Relaxed point defects in Zn2GaO2N (Cmc21)

Each is one defect in a periodic cell, named by the atoms that it adds and removes. Nearby atoms may have rearranged, and its site needn't be the most stable one. Unless it was free, the lattice is the bulk crystal's, which may come from another functional.

One interstitial F atom (FGa12N12O24Zn24, charge +1), relaxed in r2SCAN:
73
Lattice="-9.6069 0 0 -4.8034 8.3851 0 0 0 -10.4584" pbc="T T T"
Zn -8.05 6.55 -10.452
O -6.384 1.888 -10.046
O -3.321 1.836 -9.863
O -11.176 4.61 -9.876
O -8.093 4.616 -9.868
O -6.35 7.439 -9.867
N -9.657 1.915 -9.777
N -4.823 4.735 -9.765
O -12.858 7.439 -9.849
N -9.618 7.501 -9.746
Zn -6.548 2.275 -8.201
Zn -3.483 1.867 -7.867
Ga -9.947 1.995 -7.94
Zn -11.22 4.582 -7.858
Zn -8.135 4.663 -7.852
Ga -4.807 4.805 -7.881
Ga -9.583 7.387 -7.875
Zn -12.724 7.375 -7.847
Zn -6.332 7.456 -7.841
O -1.796 0.986 -7.272
O -3.333 3.747 -7.266
N -9.644 3.652 -7.151
O -6.367 3.884 -7.236
O -11.094 6.436 -7.233
O -8.021 6.535 -7.244
N -4.753 6.533 -7.159
O -6.388 0.748 -7.137
F -8.704 0.81 -7.137
N -4.871 0.716 -7.029
Ga -9.606 3.642 -5.258
Ga -4.767 6.494 -5.271
Zn -1.534 0.951 -5.242
Zn -3.254 3.745 -5.228
Zn -6.333 3.761 -5.2
Zn -11.128 6.512 -5.209
Zn -8.022 6.528 -5.211
Ga -4.78 0.84 -5.115
Zn -7.947 0.965 -5.15
O -8.067 4.604 -4.661
O -6.324 7.426 -4.651
O -3.241 1.829 -4.637
N -9.572 1.89 -4.558
O -6.284 1.865 -4.575
O -11.146 4.593 -4.641
N -4.781 4.745 -4.554
O -12.823 7.428 -4.643
N -9.58 7.457 -4.49
Ga -9.615 1.922 -2.67
Ga -4.791 4.753 -2.673
Zn -3.26 1.844 -2.612
Zn -6.356 1.852 -2.553
Zn -11.175 4.622 -2.622
Zn -8.08 4.641 -2.642
Zn -12.846 7.428 -2.618
Zn -6.352 7.43 -2.625
Ga -9.599 7.476 -2.612
O -6.346 3.796 -2.086
O -8.077 0.963 -2.039
O -1.55 0.968 -2.046
O -3.28 3.757 -2.034
O -11.151 6.535 -2.012
O -8.047 6.538 -2.004
N -4.799 0.852 -1.926
N -9.615 3.666 -1.936
N -4.797 6.485 -1.914
Ga -4.822 0.846 -0.052
Ga -9.632 3.668 -0.059
Zn -6.366 3.867 -0.117
Zn -8.12 0.936 -0.033
Zn -1.608 0.951 -0.043
Zn -3.287 3.758 -0.023
Zn -11.163 6.529 -0.006
Ga -4.801 6.491 -0.03

One interstitial F atom (FGa12N12O24Zn24, charge +3, atomic moments summing to 1.6 μB), loosely relaxed in r2SCAN:
73
Lattice="-9.6069 0 0 -4.8034 8.3851 0 0 0 -10.4584" pbc="T T T"
O -6.429 1.849 -10.052
O -3.331 1.832 -9.875
O -11.19 4.636 -9.862
O -8.105 4.631 -9.863
O -12.887 7.428 -9.888
O -6.372 7.437 -9.873
N -9.65 1.929 -9.774
N -4.852 4.721 -9.76
N -9.625 7.515 -9.799
Zn -6.795 2.311 -8.276
Ga -9.578 7.224 -7.987
Zn -3.198 1.947 -7.94
Ga -9.853 2.016 -7.929
Zn -11.246 4.621 -7.854
Zn -8.14 4.669 -7.857
Ga -4.86 4.764 -7.882
Zn -12.854 7.289 -7.932
Zn -6.346 7.443 -7.873
F -8.276 0.997 -7.317
O -1.653 0.968 -7.251
O -3.351 3.744 -7.252
O -11.151 6.549 -7.253
O -5.889 0.923 -7.209
N -9.67 3.696 -7.151
O -6.413 3.826 -7.233
O -8.04 6.546 -7.239
N -4.811 6.501 -7.148
N -4.626 0.727 -7.027
Ga -9.63 3.677 -5.256
Ga -4.81 6.479 -5.26
Zn -1.537 0.94 -5.213
Zn -6.369 3.773 -5.194
Zn -3.259 3.786 -5.21
Zn -11.171 6.536 -5.209
Zn -8.024 6.522 -5.195
Zn -8.031 0.954 -5.014
Ga -4.756 0.888 -4.876
O -8.088 4.617 -4.659
O -12.861 7.427 -4.662
O -6.325 1.848 -4.632
N -9.613 1.928 -4.557
O -3.225 1.869 -4.621
O -11.161 4.636 -4.649
N -4.812 4.733 -4.554
O -6.35 7.432 -4.648
N -9.6 7.466 -4.529
Ga -9.649 1.943 -2.662
Ga -4.818 4.747 -2.674
Zn -11.191 4.633 -2.625
Zn -8.1 4.634 -2.641
Zn -12.883 7.412 -2.621
Zn -6.369 7.438 -2.623
Ga -9.616 7.47 -2.61
Zn -6.4 1.873 -2.543
Zn -3.239 1.883 -2.55
O -8.104 0.96 -2.086
O -6.371 3.791 -2.086
N -4.817 0.872 -1.973
O -1.562 0.97 -2.037
O -3.293 3.781 -2.027
O -8.071 6.544 -2.039
O -11.17 6.553 -2.039
N -9.64 3.679 -1.93
N -4.827 6.477 -1.923
Zn -8.169 0.916 -0.098
Ga -4.842 0.873 -0.087
Ga -9.648 3.686 -0.056
Zn -6.388 3.858 -0.126
Zn -1.586 0.946 -0.044
Zn -3.297 3.787 -0.027
Zn -11.195 6.53 -0.048
Zn -8.045 6.546 -0.048
Ga -4.838 6.467 -0.049

One interstitial F atom (FGa12N12O24Zn24, atomic moments summing to 0.9 μB), loosely relaxed in r2SCAN:
73
Lattice="-9.6069 0 0 -4.8034 8.3851 0 0 0 -10.4584" pbc="T T T"
Zn -1.537 0.979 -10.445
Zn -3.172 3.724 -10.423
Zn -6.314 3.755 -10.445
O -3.328 1.76 -10.032
O -11.084 4.742 -9.991
O -6.341 1.832 -9.883
O -8.026 4.64 -9.88
O -12.859 7.433 -9.871
O -6.325 7.418 -9.879
N -9.504 1.893 -9.811
N -9.6 7.515 -9.786
N -4.749 4.704 -9.748
F -1.795 2.817 -8.652
Zn -6.361 1.854 -7.855
Ga -9.658 1.953 -7.885
Zn -8.036 4.66 -7.856
Ga -4.794 4.73 -7.858
Zn -6.347 7.429 -7.856
Ga -9.599 7.535 -7.904
Zn -3.25 1.846 -7.829
Zn -11.147 4.664 -7.83
Zn -12.863 7.462 -7.846
O -8.06 0.985 -7.278
O -6.34 3.773 -7.268
O -11.145 6.582 -7.279
O -8.059 6.575 -7.283
N -4.793 0.9 -7.165
O -1.488 0.873 -7.172
N -9.537 3.707 -7.112
O -3.322 3.845 -7.103
N -4.797 6.481 -7.149
Ga -4.783 0.88 -5.271
Zn -8.054 0.966 -5.267
Zn -11.149 6.541 -5.251
Zn -8.031 6.544 -5.258
Ga -4.792 6.464 -5.261
Zn -1.53 0.953 -5.198
Ga -9.568 3.674 -5.242
Zn -6.336 3.768 -5.247
Zn -3.236 3.758 -5.147
O -6.336 1.844 -4.687
O -12.857 7.43 -4.661
O -3.253 1.828 -4.616
O -11.119 4.636 -4.627
O -8.031 4.643 -4.624
O -6.331 7.409 -4.627
N -9.588 7.504 -4.583
N -9.583 1.924 -4.521
N -4.805 4.728 -4.502
Zn -6.37 1.861 -2.672
Ga -9.604 7.51 -2.699
Zn -3.256 1.833 -2.577
Ga -9.598 1.927 -2.641
Zn -11.144 4.639 -2.594
Zn -8.034 4.645 -2.612
Ga -4.791 4.718 -2.616
Zn -12.866 7.431 -2.643
Zn -6.349 7.433 -2.608
O -11.15 6.572 -2.08
N -4.848 0.865 -1.986
O -8.05 0.958 -2.049
O -1.529 0.965 -2.03
O -6.331 3.757 -2.012
O -3.246 3.76 -2.026
O -8.065 6.566 -2.041
N -9.583 3.674 -1.93
N -4.795 6.473 -1.911
Ga -4.838 0.846 -0.105
Zn -11.146 6.597 -0.057
Zn -7.992 0.927 -0.048
Ga -9.577 3.682 -0.041
Ga -4.779 6.454 -0.026
Zn -8.044 6.557 -0.014

One interstitial F atom (FGa12N12O24Zn24, charge +2, atomic moments summing to 0.8 μB), loosely relaxed in r2SCAN:
73
Lattice="-9.6069 0 0 -4.8034 8.3851 0 0 0 -10.4584" pbc="T T T"
O -6.429 1.865 -10.015
O -11.186 4.615 -9.868
O -8.1 4.612 -9.868
O -12.874 7.424 -9.872
O -6.369 7.427 -9.87
O -3.349 1.823 -9.823
N -9.673 1.912 -9.774
N -4.842 4.723 -9.751
N -9.623 7.482 -9.773
Zn -6.711 2.32 -8.206
Ga -9.895 1.99 -7.929
Zn -11.227 4.595 -7.858
Zn -8.141 4.649 -7.86
Ga -4.824 4.786 -7.871
Zn -12.77 7.321 -7.897
Ga -9.553 7.291 -7.921
Zn -6.336 7.425 -7.86
Zn -3.328 1.889 -7.847
O -6.069 0.801 -7.283
F -8.403 0.959 -7.249
O -1.699 0.952 -7.244
O -3.336 3.742 -7.247
O -6.384 3.875 -7.214
O -11.114 6.473 -7.24
O -8.005 6.499 -7.238
N -9.657 3.661 -7.148
N -4.763 6.526 -7.15
N -4.717 0.64 -7.043
Ga -9.621 3.659 -5.254
Ga -4.785 6.486 -5.263
Zn -1.54 0.937 -5.211
Zn -6.353 3.776 -5.188
Zn -3.249 3.776 -5.209
Zn -11.141 6.528 -5.214
Zn -8.022 6.519 -5.207
Ga -4.754 0.892 -5.044
Zn -8.014 0.96 -5.042
O -8.083 4.608 -4.65
O -12.836 7.429 -4.651
O -6.311 1.85 -4.626
O -3.229 1.86 -4.611
O -11.148 4.623 -4.64
O -6.335 7.422 -4.645
N -9.607 1.912 -4.543
N -4.794 4.74 -4.547
N -9.583 7.487 -4.53
Ga -4.804 4.746 -2.665
Ga -9.643 1.928 -2.649
Zn -6.38 1.856 -2.552
Zn -3.264 1.866 -2.566
Zn -11.185 4.628 -2.618
Zn -8.094 4.63 -2.634
Zn -12.869 7.416 -2.614
Zn -6.365 7.431 -2.62
Ga -9.608 7.494 -2.621
O -8.095 0.959 -2.054
O -6.359 3.786 -2.083
O -1.569 0.965 -2.031
O -3.287 3.771 -2.012
O -8.068 6.541 -2.039
O -11.156 6.55 -2.042
N -4.818 0.868 -1.921
N -9.633 3.67 -1.927
N -4.817 6.478 -1.915
Zn -8.155 0.92 -0.054
Ga -9.644 3.668 -0.053
Zn -6.376 3.849 -0.116
Ga -4.852 0.846 -0.037
Zn -1.625 0.942 -0.029
Zn -3.297 3.757 0
Zn -11.178 6.521 -0.037
Zn -8.054 6.536 -0.036
Ga -4.824 6.47 -0.036

One interstitial Co atom (CoGa12N12O24Zn24, charge +3, atomic moments summing to 3.8 μB), loosely relaxed in r2SCAN:
73
Lattice="-9.6069 0 0 -4.8034 8.3851 0 0 0 -10.4584" pbc="T T T"
Zn -11.189 6.616 -10.454
Zn -8.066 0.966 -10.449
O -6.383 1.849 -9.868
O -11.155 4.57 -9.879
O -8.04 4.644 -9.868
O -6.35 7.423 -9.859
O -12.907 7.46 -9.866
O -3.213 1.886 -9.824
N -4.819 4.728 -9.76
N -9.73 1.994 -9.73
N -9.611 7.517 -9.74
Co -1.694 2.764 -9.112
Ga -4.788 4.705 -7.88
Ga -9.598 7.512 -7.854
Zn -6.332 1.864 -7.849
Zn -8.025 4.633 -7.846
Zn -12.872 7.403 -7.847
Zn -6.36 7.373 -7.832
Ga -9.504 1.832 -7.672
Zn -11.129 4.792 -7.627
Zn -3.327 1.75 -7.543
O -1.526 0.938 -7.273
O -3.192 3.72 -7.327
O -6.332 3.755 -7.273
O -8.076 6.536 -7.262
O -7.995 0.92 -7.245
N -9.613 3.649 -7.199
N -4.792 6.444 -7.154
O -11.154 6.624 -7.207
N -4.886 0.834 -7.082
Ga -9.603 3.664 -5.259
Ga -4.796 6.453 -5.268
Ga -4.846 0.847 -5.193
Zn -8.01 0.921 -5.177
Zn -1.555 0.912 -5.181
Zn -6.352 3.731 -5.247
Zn -3.252 3.742 -5.205
Zn -8.07 6.544 -5.233
Zn -11.166 6.582 -5.165
O -3.263 1.816 -4.687
O -11.145 4.627 -4.703
O -8.068 4.615 -4.701
O -6.35 7.397 -4.67
O -6.353 1.836 -4.593
N -9.594 1.903 -4.593
N -4.806 4.701 -4.574
O -12.883 7.411 -4.609
N -9.598 7.495 -4.484
Zn -3.276 1.837 -2.674
Ga -9.587 1.923 -2.708
Zn -11.155 4.678 -2.682
Zn -8.023 4.661 -2.694
Ga -4.832 4.739 -2.7
Zn -6.362 7.389 -2.671
Zn -6.359 1.851 -2.58
Zn -12.869 7.437 -2.594
Ga -9.6 7.514 -2.605
O -1.537 0.969 -2.112
O -3.253 3.767 -2.131
O -8.091 0.985 -1.977
N -9.597 3.685 -2.011
O -6.349 3.774 -2.041
O -8.059 6.547 -2.014
O -11.153 6.555 -1.99
N -4.79 0.894 -1.887
N -4.814 6.466 -1.922
Zn -1.569 0.774 -0.207
Ga -9.491 3.802 -0.179
Zn -3.396 3.885 -0.227
Ga -4.845 0.872 -0.015
Zn -6.341 3.764 -0.041
Ga -4.821 6.464 -0.044
Zn -8.064 6.569 -0.013

One interstitial Co atom (CoGa12N12O24Zn24, charge +1, atomic moments summing to 2 μB), loosely relaxed in r2SCAN:
73
Lattice="-9.6069 0 0 -4.8034 8.3851 0 0 0 -10.4584" pbc="T T T"
Zn -8.079 0.964 -10.451
Zn -8.073 6.557 -10.441
O -6.371 1.825 -9.869
O -7.989 4.643 -9.866
O -12.898 7.438 -9.873
O -6.347 7.384 -9.857
O -3.276 1.614 -9.76
N -9.654 1.963 -9.753
O -11 4.695 -9.81
N -4.805 4.722 -9.75
N -9.634 7.482 -9.738
Co -1.914 2.86 -9.415
Ga -4.788 4.71 -7.856
Ga -9.62 7.51 -7.855
Zn -6.354 1.844 -7.843
Ga -9.572 1.91 -7.818
Zn -8.042 4.645 -7.843
Zn -12.87 7.429 -7.847
Zn -6.37 7.426 -7.831
Zn -3.287 1.786 -7.653
Zn -11.143 4.7 -7.695
O -8.047 0.951 -7.258
O -6.339 3.757 -7.28
O -8.075 6.555 -7.252
O -1.513 0.945 -7.22
O -3.263 3.76 -7.217
N -4.81 6.466 -7.169
O -11.167 6.587 -7.215
N -4.859 0.85 -7.096
N -9.581 3.673 -7.139
Ga -9.581 3.668 -5.251
Zn -6.36 3.739 -5.263
Ga -4.807 6.469 -5.287
Zn -8.04 0.944 -5.228
Ga -4.828 0.856 -5.215
Zn -1.538 0.948 -5.197
Zn -3.246 3.748 -5.186
Zn -11.16 6.564 -5.194
Zn -8.063 6.552 -5.23
O -11.132 4.629 -4.656
O -8.048 4.635 -4.651
O -6.354 1.839 -4.621
O -3.266 1.818 -4.643
N -4.821 4.721 -4.579
O -12.882 7.419 -4.634
O -6.347 7.415 -4.648
N -9.587 1.918 -4.546
N -9.603 7.499 -4.493
Ga -9.584 1.932 -2.671
Ga -4.845 4.751 -2.716
Zn -6.361 1.842 -2.608
Zn -3.26 1.815 -2.631
Zn -11.119 4.664 -2.646
Zn -8.02 4.66 -2.648
Zn -12.87 7.437 -2.619
Zn -6.363 7.406 -2.646
Ga -9.606 7.516 -2.613
O -3.261 3.777 -2.166
O -1.527 0.958 -2.082
O -8.072 0.967 -2.006
N -9.573 3.687 -1.961
O -6.33 3.764 -2.029
O -11.16 6.558 -2.012
O -8.062 6.559 -2.004
N -4.807 0.888 -1.895
N -4.809 6.464 -1.919
Zn -3.428 3.902 -0.278
Zn -1.487 0.79 -0.134
Ga -9.467 3.727 -0.104
Ga -4.85 0.828 -0.015
Zn -6.33 3.73 -0.011
Ga -4.816 6.462 -0.034
Zn -11.189 6.58 0.001

One interstitial Co atom (CoGa12N12O24Zn24, charge -1), loosely relaxed in r2SCAN:
73
Lattice="-9.6069 0 0 -4.8034 8.3851 0 0 0 -10.4584" pbc="T T T"
Zn -8.127 6.493 -10.453
Zn -6.367 3.751 -10.447
O -6.418 1.832 -9.887
O -8.107 4.589 -9.894
O -11.099 4.885 -9.866
O -6.356 7.213 -9.872
O -12.897 7.448 -9.885
N -9.587 1.875 -9.761
N -4.794 4.692 -9.781
N -9.582 7.583 -9.758
O -3.642 2.075 -9.638
Co -1.783 2.213 -9.635
Zn -6.351 1.845 -7.865
Zn -11.171 4.621 -7.878
Zn -8.066 4.621 -7.878
Ga -4.782 4.707 -7.898
Zn -12.852 7.438 -7.858
Zn -6.363 7.433 -7.857
Ga -9.608 7.545 -7.875
Ga -9.65 1.913 -7.828
Zn -3.235 1.851 -7.69
O -8.058 0.966 -7.269
O -6.341 3.768 -7.281
O -8.079 6.547 -7.285
O -11.141 6.57 -7.264
O -3.266 3.812 -7.176
N -4.797 6.462 -7.192
N -4.827 0.885 -7.1
O -1.515 0.887 -7.116
N -9.608 3.685 -7.143
Zn -8.032 0.966 -5.266
Ga -9.597 3.695 -5.269
Zn -6.351 3.761 -5.265
Zn -8.07 6.547 -5.277
Ga -4.787 6.455 -5.318
Zn -11.145 6.566 -5.258
Ga -4.801 0.884 -5.229
Zn -3.236 3.771 -5.189
Zn -1.532 0.953 -5.133
O -12.871 7.428 -4.667
O -6.345 7.379 -4.693
O -3.261 1.848 -4.609
N -9.559 1.95 -4.559
O -6.341 1.854 -4.629
O -8.05 4.646 -4.647
O -11.131 4.659 -4.638
N -4.814 4.729 -4.548
N -9.594 7.516 -4.527
Ga -9.565 1.962 -2.687
Ga -4.806 4.728 -2.67
Zn -6.364 7.302 -2.726
Zn -12.865 7.449 -2.656
Zn -6.329 1.865 -2.616
Zn -3.219 1.874 -2.573
Zn -8.046 4.638 -2.628
Zn -11.142 4.682 -2.624
Ga -9.59 7.549 -2.648
O -1.492 0.879 -2.285
O -8.046 0.98 -2.057
O -3.25 3.805 -2.076
O -11.146 6.608 -2.055
O -6.336 3.778 -2.027
O -8.073 6.554 -2.028
N -4.779 0.907 -1.906
N -9.601 3.694 -1.946
N -4.788 6.475 -1.929
Zn -1.39 0.478 -0.385
Ga -9.707 3.695 -0.056
Zn -3.186 3.875 -0.052
Ga -4.815 0.936 -0.013
Zn -8.063 0.962 -0.041
Ga -4.761 6.397 -0.041
Zn -11.149 6.714 -0.039

One interstitial Co atom (CoGa12N12O24Zn24, atomic moments summing to 1 μB), loosely relaxed in r2SCAN:
73
Lattice="-9.6069 0 0 -4.8034 8.3851 0 0 0 -10.4584" pbc="T T T"
Zn -8.113 6.515 -10.451
O -6.421 1.845 -9.881
O -8.094 4.607 -9.889
O -11.125 4.808 -9.881
O -6.346 7.261 -9.871
O -12.897 7.455 -9.886
N -4.802 4.697 -9.775
N -9.592 7.574 -9.756
N -9.602 1.908 -9.746
O -3.618 2.049 -9.646
Co -1.808 2.19 -9.605
Zn -6.352 1.848 -7.857
Zn -11.164 4.632 -7.861
Zn -8.059 4.626 -7.865
Ga -4.782 4.707 -7.891
Zn -12.848 7.431 -7.855
Ga -9.609 7.537 -7.87
Ga -9.626 1.907 -7.8
Zn -6.358 7.432 -7.844
Zn -3.259 1.836 -7.649
O -8.051 0.958 -7.269
O -6.339 3.767 -7.282
O -8.074 6.549 -7.287
O -11.141 6.562 -7.264
O -3.258 3.799 -7.196
N -4.793 6.462 -7.19
N -4.845 0.871 -7.093
O -1.518 0.902 -7.132
N -9.604 3.685 -7.149
Zn -8.028 0.959 -5.257
Ga -9.591 3.698 -5.271
Zn -6.348 3.76 -5.264
Ga -4.783 6.456 -5.315
Zn -11.144 6.566 -5.251
Zn -8.07 6.551 -5.274
Ga -4.812 0.876 -5.22
Zn -3.235 3.77 -5.197
Zn -1.531 0.952 -5.137
O -8.047 4.648 -4.653
O -12.867 7.427 -4.659
O -6.342 7.384 -4.697
O -3.263 1.843 -4.625
N -9.558 1.949 -4.569
O -6.345 1.854 -4.626
O -11.13 4.655 -4.647
N -4.809 4.728 -4.554
N -9.595 7.51 -4.516
Ga -9.56 1.966 -2.699
Ga -4.808 4.735 -2.679
Zn -6.363 7.308 -2.732
Zn -6.337 1.868 -2.616
Zn -3.234 1.869 -2.601
Zn -8.041 4.649 -2.639
Zn -11.14 4.684 -2.638
Zn -12.863 7.449 -2.647
Ga -9.594 7.544 -2.637
O -1.495 0.896 -2.273
O -3.249 3.8 -2.093
O -8.054 0.983 -2.043
N -9.597 3.698 -1.959
O -6.336 3.783 -2.03
O -11.148 6.6 -2.041
O -8.067 6.561 -2.019
N -4.785 0.908 -1.905
N -4.792 6.478 -1.925
Zn -1.348 0.488 -0.407
Ga -9.658 3.717 -0.083
Zn -3.232 3.876 -0.101
Ga -4.845 0.927 -0.018
Zn -8.063 0.971 -0.03
Zn -6.365 3.76 -0.002
Ga -4.763 6.402 -0.038
Zn -11.153 6.674 -0.026

One interstitial Co atom (CoGa12N12O24Zn24, charge +2, atomic moments summing to 2.9 μB), loosely relaxed in r2SCAN:
73
Lattice="-9.6069 0 0 -4.8034 8.3851 0 0 0 -10.4584" pbc="T T T"
Ga -9.599 3.497 -10.359
Zn -6.327 3.717 -10.446
Zn -3.264 3.719 -10.445
Zn -11.367 6.64 -10.233
Zn -7.839 6.635 -10.209
O -6.332 1.794 -9.875
O -3.271 1.794 -9.873
O -11.116 4.636 -9.92
O -8.08 4.624 -9.908
N -9.605 7.41 -9.827
O -12.969 7.473 -9.785
O -6.239 7.481 -9.781
N -9.606 1.809 -9.698
N -4.796 4.704 -9.744
Ga -4.8 4.719 -7.854
Ga -9.611 7.488 -7.885
Zn -6.366 1.83 -7.844
Zn -3.249 1.828 -7.843
Ga -9.608 1.885 -7.808
Zn -11.177 4.619 -7.826
Zn -8.04 4.614 -7.825
Zn -12.9 7.455 -7.742
Zn -6.322 7.457 -7.736
O -6.341 3.746 -7.271
O -3.261 3.742 -7.272
O -11.162 6.544 -7.302
O -8.057 6.542 -7.304
N -4.808 0.854 -7.202
O -8.059 0.97 -7.2
O -1.55 0.974 -7.198
N -9.61 3.666 -7.177
N -4.808 6.443 -7.088
Ga -4.803 0.879 -5.315
Ga -9.607 3.677 -5.291
Zn -6.32 3.74 -5.259
Zn -3.275 3.737 -5.256
Zn -11.175 6.552 -5.265
Zn -8.034 6.552 -5.266
Zn -8.052 0.97 -5.18
Zn -1.548 0.973 -5.181
Ga -4.802 6.453 -5.206
O -6.329 1.833 -4.652
O -3.276 1.828 -4.65
O -11.157 4.629 -4.684
O -8.054 4.628 -4.686
O -12.863 7.427 -4.608
O -6.35 7.429 -4.608
N -9.604 7.505 -4.608
N -9.603 1.962 -4.498
N -4.798 4.702 -4.504
Ga -9.615 7.62 -2.757
Zn -11.268 4.584 -2.726
Zn -7.945 4.574 -2.733
Zn -6.35 1.854 -2.638
Zn -3.264 1.854 -2.639
Ga -9.607 1.962 -2.622
Ga -4.803 4.724 -2.627
Zn -12.882 7.457 -2.603
Zn -6.341 7.461 -2.603
O -8.07 1.001 -2.015
O -1.538 1.003 -2.016
O -6.332 3.754 -2.004
O -3.274 3.752 -2.003
O -11.109 6.549 -2.027
O -8.119 6.542 -2.015
N -4.807 0.901 -1.927
N -9.606 3.772 -1.862
N -4.81 6.476 -1.894
Co -9.598 5.62 -1.01
Ga -4.8 0.839 -0.048
Zn -8.034 0.958 -0.006
Zn -1.568 0.961 -0.009
Ga -4.803 6.439 -0.013
